Relaxed structures from a DFT study of these cases:
- solid Ga(BH4)(Me)2; molecular crystal, 4 formula units per primitive cell
- gaseous Ga(BH4)(Me)2; 4 formula units per primitive cell

They can include metastable forms, forms that only their symmetry keeps from distorting, and reference structures, such as a clean host or a free molecule. Many lattices were held, and may come from another functional.

The crystal (GaBC2H10), relaxed in rev-vdW-DF2 with the lattice free:
{"group": "P2_12_12_1", "cell": {"a": 6.199, "b": 7.371, "c": 11.37}, "sites": [["B", "4a", 0.0285, 0.8621, 0.124], ["C", "4a", 0.0651, 0.4036, 0.0442], ["C", "4a", 0.1034, 0.9047, 0.7929], ["Ga", "4a", 0.1227, 0.078, 0.3769], ["H", "4a", 0.0075, 0.7675, 0.4532], ["H", "4a", 0.0091, 0.3179, 0.6579], ["H", "4a", 0.0316, 0.0399, 0.7814], ["H", "4a", 0.0631, 0.4837, 0.3238], ["H", "4a", 0.0766, 0.7406, 0.197], ["H", "4a", 0.0927, 0.4439, 0.9524], ["H", "4a", 0.1006, 0.3055, 0.453], ["H", "4a", 0.1326, 0.8455, 0.7057], ["H", "4a", 0.1944, 0.903, 0.0735], ["H", "4a", 0.2214, 0.4003, 0.09]]}

A free molecule (1 B, 2 C, 1 Ga and 10 H atoms), relaxed in rev-vdW-DF2:
14
pbc="F F F"
H -1.66 1.902 -0.482
H -2.397 0.428 -1.177
H -1.139 1.296 -2.082
H 1.483 -2.098 0.047
H -0.026 -2.59 -0.779
H 1.232 -1.721 -1.683
H 1.535 0.175 2.301
H 0.251 1.808 2.085
H 1.165 0.983 0.511
H -0.315 -0.039 1.576
C -1.463 0.999 -1.074
C 0.739 -1.803 -0.704
B 0.685 0.761 1.682
Ga -0.09 -0.1 -0.221
